Relaxed structures: Pnma Cs2S(001) on R-3 CaSnO3(10-14)

1 cell of Cs2S(001) on 1 of CaSnO3(10-14), with [010] along [1-210]; the film is strained by +2.8% and −3.9% in the plane and +0.5% along its normal. The learned potential PET-MAD placed the film on the substrate, for up to three pairs of terminations. DFT then relaxed up to 6 Å on each side of the interface, with the rest of the substrate held and the rest of the film rigid, and the same atoms of each slab alone.

The interface (14 Ca, 16 Cs, 42 O, 8 S and 14 Sn atoms), relaxed in r2SCAN+rVV10:
94
Lattice="5.5036 0 0 0 8.1387 0 0 0 56" pbc="T T F"
O 3.832 0.21 7.418
O 5.064 5.6 8.043
O 0.91 1.284 8.128
Sn 5.427 7.565 8.387
Ca 5.488 3.33 8.498
Ca 2.918 5.326 8.802
Sn 2.73 0.902 8.94
O 3.362 2.914 9.14
O 1.753 7.175 9.27
O 4.33 8.088 10.036
O 1.128 4.163 10.268
O 2.09 1.298 10.943
O 3.705 5.09 10.994
Sn 2.743 3.206 11.209
Ca 2.737 7.132 11.476
Ca 0.01 0.783 11.742
Sn 0.004 4.688 11.92
O 4.544 2.817 12.129
O 0.659 6.604 12.233
O 1.628 3.708 12.879
O 3.876 7.909 13.261
O 4.838 5.008 13.92
O 0.962 0.671 13.981
Sn 0 6.93 14.211
Ca 0 2.704 14.407
Ca 2.752 4.496 14.71
Sn 2.752 0.269 14.906
O 1.79 6.528 15.136
O 3.418 2.191 15.198
O 4.379 7.429 15.857
O 1.124 3.492 16.238
O 2.086 0.591 16.898
O 3.713 4.393 16.959
Sn 2.752 2.513 17.189
Ca 2.752 6.425 17.385
Ca 0 0.079 17.688
Sn 0 3.991 17.884
O 4.542 2.111 18.114
O 0.666 5.913 18.175
O 1.628 3.012 18.835
O 3.876 7.213 19.216
O 4.838 4.312 19.875
O 0.962 8.114 19.937
Sn 0 6.234 20.166
Ca 0 2.008 20.363
Ca 2.752 3.8 20.666
Sn 2.752 7.713 20.862
O 1.79 5.833 21.092
O 3.418 1.496 21.153
O 4.379 6.734 21.812
O 1.124 2.796 22.194
O 3.728 3.683 22.902
O 2.097 8.046 22.852
Sn 2.752 1.829 23.165
Ca 2.724 5.68 23.265
Ca 0 7.554 23.594
Sn 5.502 3.29 23.861
O 4.557 1.428 24.073
O 0.673 5.201 24.121
O 1.637 2.38 24.829
O 3.907 6.474 24.972
O 0.935 7.476 25.8
O 4.807 3.631 25.889
Sn 5.492 5.578 26.072
Ca 5.484 1.321 26.389
Sn 2.802 7.06 26.521
Ca 2.702 3.108 26.762
O 3.315 0.804 26.889
O 1.793 5.273 26.981
O 4.355 6.238 27.637
S 0.97 2.227 29.112
Cs 3.777 0.252 29.629
Cs 0.836 5.549 29.757
Cs 3.615 3.267 31.592
S 3.575 6.387 32.242
Cs 0.88 0.421 32.709
Cs 0.862 4.566 34.293
S 3.615 2.457 35.018
Cs 3.615 7.199 35.382
Cs 0.865 1.543 36.914
S 0.865 6.287 37.277
Cs 3.618 4.175 38.002
Cs 3.621 0.108 39.528
S 0.868 2.218 40.245
Cs 0.868 5.612 40.609
Cs 3.619 3.129 42.151
S 3.618 6.525 42.517
Cs 0.866 0.495 43.232
Cs 0.861 4.545 44.724
S 3.609 2.512 45.617
Cs 3.613 7.265 45.774
Cs 0.862 1.564 47.602
S 0.862 6.331 47.56
Cs 3.618 4.674 48.532

The strained slab of Pnma Cs2S(001) alone (16 Cs and 8 S atoms), relaxed in r2SCAN+rVV10:
24
Lattice="5.5036 0 0 0 8.1387 0 0 0 33.6" pbc="T T F"
Cs 3.64 0.639 7.09
S 0.889 2.307 8.005
Cs 0.888 5.691 8.029
Cs 3.639 3.249 9.788
S 3.641 6.635 9.96
Cs 0.89 0.538 10.858
Cs 0.884 4.615 12.326
S 3.638 2.506 13.051
Cs 3.638 7.248 13.415
Cs 0.887 1.592 14.947
S 0.887 6.336 15.31
Cs 3.64 4.224 16.035
Cs 3.644 0.157 17.562
S 0.891 2.267 18.278
Cs 0.891 5.661 18.642
Cs 3.642 3.178 20.184
S 3.641 6.574 20.55
Cs 0.888 0.545 21.265
Cs 0.883 4.595 22.758
S 3.631 2.562 23.65
Cs 3.636 7.315 23.808
Cs 0.885 1.613 25.636
S 0.884 6.38 25.593
Cs 3.641 4.723 26.565
